Relaxed structures: Y3Ir2In4

The amount of Au in Y3Ir2In4 was varied, by putting it in place of one Ir atom (next to 3 In and 6 Y) in cells of 54, 27 and 18 atoms. In each cell the atoms and the lattice relaxed.

Y3Ir2In4 (P-6), relaxed in r2SCAN+D3(BJ)-ATM (our DFT code) (doubtful: the k-mesh, or the interpolation on it, may be too coarse):
{"group": "P-6", "cell": {"a": 7.773, "c": 3.837}, "sites": [["In", "1f", "2/3", "1/3", 0.5], ["In", "3k", 0.0009, 0.2558, 0.5], ["Ir", "1a", 0, 0, 0], ["Ir", "1d", "1/3", "2/3", 0.5], ["Y", "3j", 0.0321, 0.6197, 0]]}

Y3Ir2In4 (P-6), relaxed in HSE06 (our DFT code) (doubtful: the k-mesh, or the interpolation on it, may be too coarse):
{"group": "P-6", "cell": {"a": 7.827, "c": 3.809}, "sites": [["In", "1f", "2/3", "1/3", 0.5], ["In", "3k", 0.0002, 0.2556, 0.5], ["Ir", "1a", 0, 0, 0], ["Ir", "1d", "1/3", "2/3", 0.5], ["Y", "3j", 0.0336, 0.6211, 0]]}

Y3Ir2In4 (P-6), relaxed in HISS (our DFT code) (doubtful: the k-mesh, or the interpolation on it, may be too coarse):
{"group": "P-6", "cell": {"a": 7.812, "c": 3.797}, "sites": [["In", "1f", "2/3", "1/3", 0.5], ["In", "3k", 0.0005, 0.2557, 0.5], ["Ir", "1a", 0, 0, 0], ["Ir", "1d", "1/3", "2/3", 0.5], ["Y", "3j", 0.0329, 0.621, 0]]}

Y3Ir2In4 (P-6), relaxed in optB88-vdW (CP2K) (doubtful: the k-mesh, or the interpolation on it, may be too coarse):
{"group": "P-6", "cell": {"a": 7.854, "c": 3.866}, "sites": [["In", "1f", "2/3", "1/3", 0.5], ["In", "3k", 0.2573, 0.0001, 0.5], ["Ir", "1a", 0, 0, 0], ["Ir", "1d", "1/3", "2/3", 0.5], ["Y", "3j", 0.0343, 0.6225, 0]]}

Au substituting for Ir (next to 3 In and 6 Y) in Y3Ir2In4 (P-6), 8.33% Au, relaxed in r2SCAN (our DFT code):
{"group": "R3", "cell": {"a": 13.463, "c": 23.381}, "sites": [["Au", "3a", 0, 0, 0.9166], ["In", "9b", 0, 0.3323, 0.4166], ["In", "9b", 0.0013, 0.3342, 0.5834], ["In", "9b", 0.0797, 0.5835, 0.5834], ["In", "9b", 0.0819, 0.8321, 0.5833], ["In", "9b", 0.0823, 0.8325, 0.2499], ["In", "9b", 0.0842, 0.8397, 0.4163], ["In", "9b", 0.0858, 0.8402, 0.7503], ["In", "9b", 0.0858, 0.8394, 0.0835], ["Ir", "3a", 0, 0, 0.0827], ["Ir", "3a", 0, 0, 0.2498], ["Ir", "3a", 0, 0, 0.4164], ["Ir", "3a", 0, 0, 0.5835], ["Ir", "3a", 0, 0, 0.7508], ["Ir", "9b", 0.0003, 0.6674, 0.4965], ["Ir", "9b", 0.0005, 0.6661, 0.3369], ["Y", "9b", 0.1843, 0.0679, 0.3331], ["Y", "9b", 0.1843, 0.068, 0.1667], ["Y", "9b", 0.1843, 0.0683, 0.5], ["Y", "9b", 0.1846, 0.0688, 0.6667], ["Y", "9b", 0.1898, 0.0713, 0.0028], ["Y", "9b", 0.1903, 0.0718, 0.8307]]}

Au substituting for Ir (next to 3 In and 6 Y) in Y3Ir2In4 (P-6), 8.33% Au, relaxed in PBEsol (our DFT code):
{"group": "R3", "cell": {"a": 13.355, "c": 23.092}, "sites": [["Au", "3a", 0, 0, 0.9166], ["In", "9b", 0, 0.3323, 0.4166], ["In", "9b", 0.001, 0.3339, 0.5834], ["In", "9b", 0.0807, 0.5826, 0.5834], ["In", "9b", 0.0828, 0.8337, 0.5833], ["In", "9b", 0.0832, 0.8339, 0.25], ["In", "9b", 0.0848, 0.8403, 0.4163], ["In", "9b", 0.0864, 0.8409, 0.7503], ["In", "9b", 0.0864, 0.8401, 0.0834], ["Ir", "3a", 0, 0, 0.0827], ["Ir", "3a", 0, 0, 0.2498], ["Ir", "3a", 0, 0, 0.4164], ["Ir", "3a", 0, 0, 0.5834], ["Ir", "3a", 0, 0, 0.7509], ["Ir", "9b", 0.0001, 0.6673, 0.4969], ["Ir", "9b", 0.0005, 0.6661, 0.3365], ["Y", "9b", 0.1846, 0.0682, 0.1666], ["Y", "9b", 0.1846, 0.0686, 0.5], ["Y", "9b", 0.1847, 0.0683, 0.3331], ["Y", "9b", 0.1848, 0.069, 0.6667], ["Y", "9b", 0.19, 0.0714, 0.0026], ["Y", "9b", 0.1905, 0.0719, 0.8309]]}

Au substituting for Ir (next to 3 In and 6 Y) in Y3Ir2In4 (P-6), 8.33% Au, relaxed in HSE06 (our DFT code):
{"group": "R3", "cell": {"a": 13.528, "c": 23.086}, "sites": [["Au", "3a", 0, 0, 0.25], ["In", "9b", 0.0001, 0.3324, 0.7499], ["In", "9b", 0.0015, 0.3345, 0.9167], ["In", "9b", 0.0784, 0.5841, 0.9168], ["In", "9b", 0.0812, 0.8302, 0.9166], ["In", "9b", 0.0817, 0.8307, 0.5833], ["In", "9b", 0.0855, 0.8421, 0.7497], ["In", "9b", 0.0875, 0.8429, 0.0836], ["In", "9b", 0.0876, 0.579, 0.0834], ["Ir", "3a", 0, 0, 0.0842], ["Ir", "3a", 0, 0, 0.4161], ["Ir", "3a", 0, 0, 0.5831], ["Ir", "3a", 0, 0, 0.7497], ["Ir", "3a", 0, 0, 0.9168], ["Ir", "9b", 0.0002, 0.6663, 0.4945], ["Ir", "9b", 0.0005, 0.666, 0.6722], ["Y", "9b", 0.1837, 0.0683, 0.6665], ["Y", "9b", 0.1838, 0.0685, 0.4999], ["Y", "9b", 0.1839, 0.0688, 0.8332], ["Y", "9b", 0.1841, 0.0693, 0.0001], ["Y", "9b", 0.1899, 0.0724, 0.3366], ["Y", "9b", 0.1903, 0.073, 0.1636]]}

Au substituting for Ir (next to 3 In and 6 Y) in Y3Ir2In4 (P-6), 8.33% Au, relaxed in HISS (our DFT code):
{"group": "R3", "cell": {"a": 13.512, "c": 22.985}, "sites": [["Au", "3a", 0, 0, 0.25], ["In", "9b", 0.0001, 0.3324, 0.7499], ["In", "9b", 0.0017, 0.3347, 0.9167], ["In", "9b", 0.0778, 0.5846, 0.9168], ["In", "9b", 0.0806, 0.8293, 0.9166], ["In", "9b", 0.0814, 0.83, 0.5833], ["In", "9b", 0.0858, 0.8428, 0.7497], ["In", "9b", 0.0877, 0.8436, 0.0836], ["In", "9b", 0.088, 0.5787, 0.0834], ["Ir", "3a", 0, 0, 0.0841], ["Ir", "3a", 0, 0, 0.4161], ["Ir", "3a", 0, 0, 0.5831], ["Ir", "3a", 0, 0, 0.7498], ["Ir", "3a", 0, 0, 0.9168], ["Ir", "9b", 0.0002, 0.6664, 0.4939], ["Ir", "9b", 0.0004, 0.6661, 0.6728], ["Y", "9b", 0.1841, 0.0687, 0.6666], ["Y", "9b", 0.1843, 0.0688, 0.4999], ["Y", "9b", 0.1844, 0.0691, 0.8332], ["Y", "9b", 0.1846, 0.0696, 0], ["Y", "9b", 0.1904, 0.0729, 0.3367], ["Y", "9b", 0.1907, 0.0734, 0.1635]]}

Au substituting for Ir (next to 3 In and 6 Y) in Y3Ir2In4 (P-6), 16.7% Au, relaxed in r2SCAN (our DFT code) (doubtful: the k-mesh, or the interpolation on it, may be too coarse):
{"group": "R3", "cell": {"a": 13.38, "c": 11.894}, "sites": [["Au", "3a", 0, 0, 0.4998], ["In", "9b", 0.0005, 0.3314, 0.4999], ["In", "9b", 0.1659, 0.7491, 0.166], ["In", "9b", 0.1677, 0.7495, 0.5004], ["In", "9b", 0.1687, 0.7496, 0.8334], ["Ir", "3a", 0, 0, 0.1676], ["Ir", "3a", 0, 0, 0.833], ["Ir", "9b", 0.0005, 0.6661, 0.3333], ["Y", "9b", 0.0673, 0.1843, 0.0001], ["Y", "9b", 0.0694, 0.189, 0.3274], ["Y", "9b", 0.0695, 0.1889, 0.6727]]}

Au substituting for Ir (next to 3 In and 6 Y) in Y3Ir2In4 (P-6), 16.7% Au, relaxed in PBEsol (our DFT code) (doubtful: the k-mesh, or the interpolation on it, may be too coarse):
{"group": "R3", "cell": {"a": 13.285, "c": 11.723}, "sites": [["Au", "3a", 0, 0, 0.4997], ["In", "9b", 0.0005, 0.3316, 0.4999], ["In", "9b", 0.1673, 0.75, 0.1661], ["In", "9b", 0.1689, 0.7504, 0.5003], ["In", "9b", 0.1698, 0.7505, 0.8335], ["Ir", "3a", 0, 0, 0.1678], ["Ir", "3a", 0, 0, 0.8328], ["Ir", "9b", 0.0003, 0.666, 0.3333], ["Y", "9b", 0.0675, 0.1844, 0.0001], ["Y", "9b", 0.0698, 0.1891, 0.6723], ["Y", "9b", 0.0698, 0.1893, 0.3278]]}

Au substituting for Ir (next to 3 In and 6 Y) in Y3Ir2In4 (P-6), 16.7% Au, relaxed in HSE06 (our DFT code) (doubtful: the k-mesh, or the interpolation on it, may be too coarse):
{"group": "R3", "cell": {"a": 13.398, "c": 11.834}, "sites": [["Au", "3a", 0, 0, 0.1665], ["In", "9b", 0.0004, 0.3313, 0.1665], ["In", "9b", 0.1657, 0.749, 0.8327], ["In", "9b", 0.1676, 0.7496, 0.167], ["In", "9b", 0.1686, 0.7495, 0.5001], ["Ir", "3a", 0, 0, 0.4996], ["Ir", "3a", 0, 0, 0.8343], ["Ir", "9b", 0.0004, 0.666, 0.9999], ["Y", "9b", 0.0671, 0.1837, 0.6668], ["Y", "9b", 0.0694, 0.1888, 0.9937], ["Y", "9b", 0.0696, 0.1888, 0.3397]]}

Au substituting for Ir (next to 3 In and 6 Y) in Y3Ir2In4 (P-6), 16.7% Au, relaxed in HISS (our DFT code) (doubtful: the k-mesh, or the interpolation on it, may be too coarse):
{"group": "R3", "cell": {"a": 13.367, "c": 11.81}, "sites": [["Au", "3a", 0, 0, 0.4999], ["In", "9b", 0.0004, 0.3312, 0.4999], ["In", "9b", 0.1655, 0.7488, 0.1661], ["In", "9b", 0.1675, 0.7494, 0.5004], ["In", "9b", 0.1686, 0.7493, 0.8333], ["Ir", "3a", 0, 0, 0.1675], ["Ir", "3a", 0, 0, 0.833], ["Ir", "9b", 0.0003, 0.6661, 0.3333], ["Y", "9b", 0.0672, 0.1843, 0.0001], ["Y", "9b", 0.0694, 0.1891, 0.327], ["Y", "9b", 0.0696, 0.1892, 0.6731]]}

Au substituting for Ir (next to 3 In and 6 Y) in Y3Ir2In4 (P-6), 25% Au, relaxed in r2SCAN (our DFT code) (doubtful: the k-mesh, or the interpolation on it, may be too coarse):
{"group": "P-6", "cell": {"a": 7.78, "c": 7.853}, "sites": [["Au", "1f", "2/3", "1/3", 0.5], ["In", "1c", "1/3", "2/3", 0], ["In", "1d", "1/3", "2/3", 0.5], ["In", "3j", 0.2615, 0.0031, 0], ["In", "3k", 0.0037, 0.2457, 0.5], ["Ir", "1e", "2/3", "1/3", 0], ["Ir", "2g", 0, 0, 0.2377], ["Y", "6l", 0.4075, 0.381, 0.2421]]}

Au substituting for Ir (next to 3 In and 6 Y) in Y3Ir2In4 (P-6), 25% Au, relaxed in PBEsol (our DFT code) (doubtful: the k-mesh, or the interpolation on it, may be too coarse):
{"group": "P-6", "cell": {"a": 7.718, "c": 7.748}, "sites": [["Au", "1e", "2/3", "1/3", 0], ["In", "1c", "1/3", "2/3", 0], ["In", "1d", "1/3", "2/3", 0.5], ["In", "3j", 0.0035, 0.7559, 0], ["In", "3k", 0.2629, 0.2603, 0.5], ["Ir", "1f", "2/3", "1/3", 0.5], ["Ir", "2g", 0, 0, 0.2624], ["Y", "6l", 0.407, 0.0261, 0.2576]]}

Au substituting for Ir (next to 3 In and 6 Y) in Y3Ir2In4 (P-6), 25% Au, relaxed in r2SCAN+D3(BJ)-ATM (our DFT code) (doubtful: the k-mesh, or the interpolation on it, may be too coarse):
{"group": "P-6", "cell": {"a": 7.756, "c": 7.815}, "sites": [["Au", "1f", "2/3", "1/3", 0.5], ["In", "1c", "1/3", "2/3", 0], ["In", "1d", "1/3", "2/3", 0.5], ["In", "3j", 0.2622, 0.003, 0], ["In", "3k", 0.0037, 0.2462, 0.5], ["Ir", "1e", "2/3", "1/3", 0], ["Ir", "2g", 0, 0, 0.2373], ["Y", "6l", 0.4074, 0.3814, 0.2423]]}

Au substituting for Ir (next to 3 In and 6 Y) in Y3Ir2In4 (P-6), 25% Au, relaxed in HSE06 (our DFT code) (doubtful: the k-mesh, or the interpolation on it, may be too coarse):
{"group": "P-6", "cell": {"a": 7.799, "c": 7.796}, "sites": [["Au", "1b", 0, 0, 0.5], ["In", "1e", "2/3", "1/3", 0], ["In", "1f", "2/3", "1/3", 0.5], ["In", "3j", 0.0727, 0.4032, 0], ["In", "3k", 0.0895, 0.4268, 0.5], ["Ir", "1a", 0, 0, 0], ["Ir", "2h", "1/3", "2/3", 0.234], ["Y", "6l", 0.3061, 0.2594, 0.2414]]}

Au substituting for Ir (next to 3 In and 6 Y) in Y3Ir2In4 (P-6), 25% Au, relaxed in HISS (our DFT code) (doubtful: the k-mesh, or the interpolation on it, may be too coarse):
{"group": "P-6", "cell": {"a": 7.784, "c": 7.777}, "sites": [["Au", "1b", 0, 0, 0.5], ["In", "1e", "2/3", "1/3", 0], ["In", "1f", "2/3", "1/3", 0.5], ["In", "3j", 0.0723, 0.4024, 0], ["In", "3k", 0.0905, 0.4278, 0.5], ["Ir", "1a", 0, 0, 0], ["Ir", "2h", "1/3", "2/3", 0.2329], ["Y", "6l", 0.3068, 0.2599, 0.2413]]}

Au substituting for Ir (next to 3 In and 6 Y) in Y3Ir2In4 (P-6), 25% Au, relaxed in optB88-vdW (CP2K) (doubtful: the k-mesh, or the interpolation on it, may be too coarse):
{"group": "P-6", "cell": {"a": 7.826, "c": 7.891}, "sites": [["Au", "1f", "2/3", "1/3", 0.5], ["In", "1c", "1/3", "2/3", 0], ["In", "1d", "1/3", "2/3", 0.5], ["In", "3j", 0.2604, 0.0019, 0], ["In", "3k", 0.0036, 0.2507, 0.5], ["Ir", "1e", "2/3", "1/3", 0], ["Ir", "2g", 0, 0, 0.2421], ["Y", "6l", 0.4067, 0.3791, 0.2418]]}
